Relaxed point defects in Ta2Nb3 (Fmmm)

Each is one defect in a periodic cell, named by the atoms that it adds and removes. Nearby atoms may have rearranged, and its site needn't be the most stable one. Unless it was free, the lattice is the bulk crystal's, which may come from another functional.

One interstitial P atom (Nb45PTa30), relaxed in r2SCAN with the lattice free:
76
Lattice="-8.326 7.0351 0 0 -7.0351 11.7208 16.652 -14.0702 23.4416" pbc="T T T"
Nb -1.622 0.006 2.399
Nb -3.292 2.374 2.395
Ta 1.657 -2.354 4.695
Ta -3.313 0.006 4.703
Ta -4.999 2.357 4.702
Ta 0.002 -2.319 7.019
Ta -1.671 0.006 6.976
Ta -6.669 2.367 7.01
Ta -3.322 2.357 7.003
Nb -3.443 0.006 9.244
Nb 0.002 -4.661 9.333
Nb 3.296 -4.661 9.31
Nb -1.679 -2.341 9.327
Nb 1.684 -2.341 9.327
Nb 0.002 -7.029 11.713
Nb 3.146 -7.029 11.713
Nb 6.013 -7.029 11.713
Nb -1.637 -4.71 11.713
Nb 1.642 -4.71 11.713
Nb 4.896 -4.587 11.713
Nb -3.43 -2.435 11.713
Nb 0.002 -2.436 11.713
Nb 1.627 -7.029 14.12
Nb 0.002 -4.661 14.093
Nb 3.296 -4.661 14.116
Nb -5.03 -2.361 14.116
Nb -1.679 -2.341 14.099
Nb 1.684 -2.341 14.099
Nb 4.883 -7.029 14.182
Ta 5.004 -9.38 16.423
Ta 8.328 -9.354 16.407
Ta 0.002 -7.029 16.4
Ta 3.318 -7.029 16.424
Ta 6.655 -7.029 16.45
Ta -1.652 -4.668 16.416
Ta 1.657 -4.668 16.416
Ta 5.004 -4.678 16.423
Ta 3.327 -9.38 18.724
Ta 6.674 -9.389 18.731
Ta 9.983 -9.389 18.731
Ta 1.676 -7.029 18.697
Ta 5.013 -7.029 18.723
Ta 0.002 -4.703 18.74
Ta 3.327 -4.678 18.724
Nb 6.647 -11.716 21.048
Nb 10.01 -11.716 21.048
Nb 13.36 -11.696 21.031
Nb 5.034 -9.397 21.031
Nb 0.002 -7.029 20.992
Nb 3.448 -7.029 20.965
Nb 6.704 -7.029 21.027
Nb 8.328 -9.396 21.054
P 8.328 -14.064 23.434
Nb 10.644 -14.064 23.434
Nb 13.511 -14.064 23.434
Nb 8.328 -11.621 23.434
Nb 11.761 -11.622 23.434
Nb 3.435 -9.47 23.434
Nb 6.689 -9.347 23.434
Nb 9.968 -9.347 23.434
Nb 6.647 -11.716 25.82
Nb 10.01 -11.716 25.82
Nb 5.034 -9.397 25.837
Nb 8.328 -9.396 25.814
Nb 8.328 -14.064 25.876
Nb 11.774 -14.064 25.903
Ta 11.653 -16.415 28.144
Ta 15 -16.424 28.136
Ta 8.328 -11.738 28.128
Ta 10.002 -14.064 28.17
Ta 13.33 -16.415 30.445
Ta 11.644 -14.064 30.444
Ta 8.328 -14.064 30.468
Ta 6.674 -11.703 30.452
Nb 9.953 -14.064 32.748
Nb 11.622 -16.432 32.752
